Relaxed crystal structures

BiSe (Pnnm), relaxed in r2SCAN+rVV10:
{"group": "Pnnm", "cell": {"a": 4.101, "b": 14.48, "c": 4.07}, "sites": [["Bi", "4g", 0.9677, 0.1077, 0], ["Se", "4g", 0.9339, 0.3559, 0]]}

BiSe (I-4), relaxed in r2SCAN+rVV10:
{"group": "I-4", "cell": {"a": 8.485, "c": 7.317}, "sites": [["Bi", "8g", -0.0076, 0.1874, 0.2553], ["Se", "8g", 0.3518, 0.2138, 0.0636]]}

Bi4OSe2 (R-3m), relaxed in r2SCAN+rVV10:
{"group": "R-3m", "cell": {"a": 4.05, "c": 40.327}, "sites": [["O", "3a", 0, 0, 0], ["Bi", "6c", 0, 0, 0.3003], ["Se", "6c", 0, 0, 0.4064], ["Bi", "6c", 0, 0, 0.1436]]}
